Relaxed structures from a DFT study of atomic O adsorbed on Rh(111) precovered with 6.0 CH3C per nm²

They can include metastable forms and reference structures, such as a clean host or a free molecule. Learned potentials proposed many of the starting structures, and made any amorphous part.

A slab (C12H18ORh64), relaxed in rev-vdW-DF2 with the first 32 atoms held:
95
Lattice="10.7803 0 0 -5.3901 9.336 0 0 0 22.5" pbc="T T F"
Rh 0 1.556 6
Rh 2.695 1.556 6
Rh 5.39 1.556 6
Rh 8.085 1.556 6
Rh -1.347 3.89 6
Rh 1.347 3.89 6
Rh 4.043 3.89 6
Rh 6.738 3.89 6
Rh -2.695 6.224 6
Rh 0 6.224 6
Rh 2.695 6.224 6
Rh 5.39 6.224 6
Rh -4.043 8.558 6
Rh -1.348 8.558 6
Rh 1.348 8.558 6
Rh 4.043 8.558 6
Rh 1.347 0.778 8.2
Rh 4.043 0.778 8.2
Rh 6.738 0.778 8.2
Rh 9.433 0.778 8.2
Rh 0 3.112 8.2
Rh 2.695 3.112 8.2
Rh 5.39 3.112 8.2
Rh 8.085 3.112 8.2
Rh -1.347 5.446 8.2
Rh 1.347 5.446 8.2
Rh 4.043 5.446 8.2
Rh 6.738 5.446 8.2
Rh -2.695 7.78 8.2
Rh 0 7.78 8.2
Rh 2.695 7.78 8.2
Rh 5.39 7.78 8.2
Rh 6.745 2.335 10.349
Rh 2.688 4.665 10.349
Rh 5.398 4.667 10.345
Rh -0.009 9.334 10.348
Rh 2.703 -0.001 10.36
Rh 1.351 2.339 10.359
Rh 4.023 2.322 10.398
Rh 9.438 2.32 10.379
Rh -0.005 4.675 10.368
Rh 8.079 4.665 10.388
Rh -1.344 6.993 10.369
Rh 1.348 7.002 10.382
Rh 4.042 7.003 10.381
Rh 6.724 7.013 10.378
Rh 2.697 9.332 10.38
Rh 5.382 9.331 10.373
Rh 6.655 3.852 12.53
Rh 2.658 1.543 12.579
Rh 5.402 1.582 12.614
Rh 8.094 1.601 12.618
Rh 1.381 3.918 12.603
Rh 4.063 3.898 12.609
Rh -0.072 6.189 12.621
Rh 5.43 6.208 12.623
Rh 3.968 8.52 12.638
Rh -1.313 8.577 12.606
Rh 0.004 1.563 12.669
Rh -1.354 3.905 12.716
Rh -2.696 6.224 12.723
Rh 2.688 6.231 12.713
Rh -4.042 8.566 12.675
Rh 1.342 8.559 12.715
C 5.315 0.068 13.884
C 9.394 2.299 13.91
C 2.71 4.583 13.883
C 6.673 6.999 13.916
O 1.406 0.823 13.959
C -1.319 5.473 13.971
C 2.693 7.788 13.969
C 5.15 0.183 15.361
C 9.434 2.162 15.391
C 2.725 4.383 15.36
C 6.574 7.102 15.397
C -1.201 5.542 15.451
C 2.72 7.806 15.455
H 4.166 0.627 15.595
H 2.616 3.31 15.595
H 9.524 1.101 15.672
H 5.7 7.711 15.678
H 5.933 0.828 15.796
H -0.471 2.69 15.807
H 3.676 4.737 15.796
H 1.9 4.931 15.846
H -0.276 5.046 15.791
H -1.174 6.59 15.791
H 3.612 7.287 15.843
H -3.312 7.596 15.813
H -0.18 8.531 15.848
H 2.72 8.838 15.841
H 8.52 2.576 15.851
H -2.054 5.045 15.943
H 6.475 6.103 15.857
H 1.831 7.295 15.864

A slab (C12H18ORh64), relaxed in rev-vdW-DF2 with the first 32 atoms held:
95
Lattice="10.7803 0 0 -5.3901 9.336 0 0 0 22.5" pbc="T T F"
Rh 0 1.556 6
Rh 2.695 1.556 6
Rh 5.39 1.556 6
Rh 8.085 1.556 6
Rh -1.347 3.89 6
Rh 1.347 3.89 6
Rh 4.043 3.89 6
Rh 6.738 3.89 6
Rh -2.695 6.224 6
Rh 0 6.224 6
Rh 2.695 6.224 6
Rh 5.39 6.224 6
Rh -4.043 8.558 6
Rh -1.348 8.558 6
Rh 1.348 8.558 6
Rh 4.043 8.558 6
Rh 1.347 0.778 8.2
Rh 4.043 0.778 8.2
Rh 6.738 0.778 8.2
Rh 9.433 0.778 8.2
Rh 0 3.112 8.2
Rh 2.695 3.112 8.2
Rh 5.39 3.112 8.2
Rh 8.085 3.112 8.2
Rh -1.347 5.446 8.2
Rh 1.347 5.446 8.2
Rh 4.043 5.446 8.2
Rh 6.738 5.446 8.2
Rh -2.695 7.78 8.2
Rh 0 7.78 8.2
Rh 2.695 7.78 8.2
Rh 5.39 7.78 8.2
Rh 5.395 0 10.347
Rh 8.082 0.003 10.346
Rh 9.428 2.335 10.346
Rh -2.693 4.664 10.347
Rh 2.694 -0.001 10.381
Rh 1.354 2.34 10.372
Rh 4.041 2.335 10.377
Rh 6.739 2.333 10.4
Rh -0.01 4.672 10.354
Rh 2.7 4.665 10.368
Rh 5.388 4.669 10.377
Rh -4.042 7.003 10.381
Rh -1.337 6.996 10.421
Rh 1.339 7.008 10.354
Rh 4.041 6.993 10.372
Rh -5.38 9.33 10.358
Rh 8.147 1.521 12.537
Rh -0.047 1.548 12.612
Rh 2.641 1.587 12.628
Rh -1.412 3.891 12.576
Rh 4.101 3.857 12.624
Rh 0.055 6.192 12.583
Rh 5.337 6.256 12.628
Rh -4.008 8.538 12.64
Rh 1.315 8.614 12.576
Rh 4.027 8.603 12.612
Rh 5.379 1.568 12.729
Rh 1.331 3.902 12.67
Rh 6.722 3.894 12.73
Rh -2.702 6.233 12.712
Rh 2.677 6.232 12.67
Rh -1.359 8.56 12.713
C 1.288 2.289 13.864
C -2.627 4.631 13.93
C 4.052 7.077 13.864
C 0.066 9.296 13.93
C 5.347 3.137 13.977
O 1.295 5.477 13.964
C -2.739 7.805 13.962
C 1.22 2.33 15.352
C -2.412 4.521 15.399
C 3.981 7.115 15.352
C -2.846 7.867 15.444
C 0.269 9.165 15.399
C 5.228 3.206 15.456
H 6.597 0.327 15.7
H 0.343 2.916 15.677
H 8.411 3.46 15.7
H -1.456 4.997 15.679
H 3.042 7.594 15.677
H 0.341 8.099 15.679
H 1.127 1.313 15.766
H 4.307 2.704 15.797
H 2.12 2.81 15.773
H 5.198 4.254 15.797
H 4.002 6.095 15.772
H -3.765 7.364 15.789
H 4.824 7.692 15.767
H -2.874 8.914 15.789
H 6.084 2.713 15.947
H -1.986 7.372 15.925
H 4.829 0.282 15.967
H 7.558 5.01 15.967

A slab (C12H18ORh64), relaxed in rev-vdW-DF2 with the first 32 atoms held:
95
Lattice="10.7803 0 0 -5.3901 9.336 0 0 0 22.5" pbc="T T F"
Rh 0 1.556 6
Rh 2.695 1.556 6
Rh 5.39 1.556 6
Rh 8.085 1.556 6
Rh -1.347 3.89 6
Rh 1.347 3.89 6
Rh 4.043 3.89 6
Rh 6.738 3.89 6
Rh -2.695 6.224 6
Rh 0 6.224 6
Rh 2.695 6.224 6
Rh 5.39 6.224 6
Rh -4.043 8.558 6
Rh -1.348 8.558 6
Rh 1.348 8.558 6
Rh 4.043 8.558 6
Rh 1.347 0.778 8.2
Rh 4.043 0.778 8.2
Rh 6.738 0.778 8.2
Rh 9.433 0.778 8.2
Rh 0 3.112 8.2
Rh 2.695 3.112 8.2
Rh 5.39 3.112 8.2
Rh 8.085 3.112 8.2
Rh -1.347 5.446 8.2
Rh 1.347 5.446 8.2
Rh 4.043 5.446 8.2
Rh 6.738 5.446 8.2
Rh -2.695 7.78 8.2
Rh 0 7.78 8.2
Rh 2.695 7.78 8.2
Rh 5.39 7.78 8.2
Rh 2.694 0.004 10.344
Rh 6.741 2.328 10.343
Rh 1.345 6.996 10.331
Rh 5.382 9.332 10.35
Rh -1.348 2.34 10.373
Rh 1.346 2.318 10.392
Rh 4.044 2.337 10.352
Rh 0.004 4.673 10.386
Rh 2.701 4.667 10.359
Rh 5.389 4.673 10.379
Rh 8.076 4.675 10.366
Rh -4.045 7.015 10.399
Rh -1.342 7.002 10.354
Rh 4.042 6.99 10.389
Rh 0.007 9.335 10.388
Rh 2.689 9.33 10.381
Rh 2.756 1.543 12.61
Rh 5.388 1.579 12.601
Rh 8.04 1.556 12.611
Rh -1.289 3.893 12.634
Rh 4.001 3.88 12.605
Rh -2.682 6.173 12.629
Rh 5.431 6.198 12.647
Rh -0.052 6.257 12.618
Rh -1.363 8.544 12.579
Rh 1.356 8.551 12.587
Rh 4.051 8.56 12.575
Rh -0.042 1.567 12.742
Rh 1.336 3.85 12.713
Rh 6.741 3.895 12.711
Rh 2.682 6.229 12.706
Rh -4.054 8.593 12.766
C 2.825 0.039 13.884
C 6.715 2.266 13.891
C 2.754 4.614 13.905
C 6.769 5.485 13.932
O 1.234 7.088 13.906
C 5.247 9.29 13.943
C -0.059 3.144 13.975
C 3.042 0.12 15.357
C 6.658 2.108 15.372
C 2.847 4.705 15.386
C 6.832 5.579 15.416
C 4.997 9.159 15.406
C -0.189 3.25 15.452
H 4.096 0.367 15.566
H 6.681 1.039 15.643
H 9.397 0.24 15.658
H 3.77 5.231 15.678
H 6.812 6.633 15.739
H 4.998 8.095 15.699
H 2.413 0.905 15.813
H 5.729 2.551 15.775
H -1.11 2.752 15.797
H 2.858 3.7 15.841
H -0.229 4.308 15.762
H 7.764 5.124 15.795
H 1.992 5.275 15.791
H -2.578 8.494 15.847
H 7.511 2.61 15.86
H 5.981 5.058 15.887
H 0.364 0.35 16.009
H 0.665 2.774 15.966
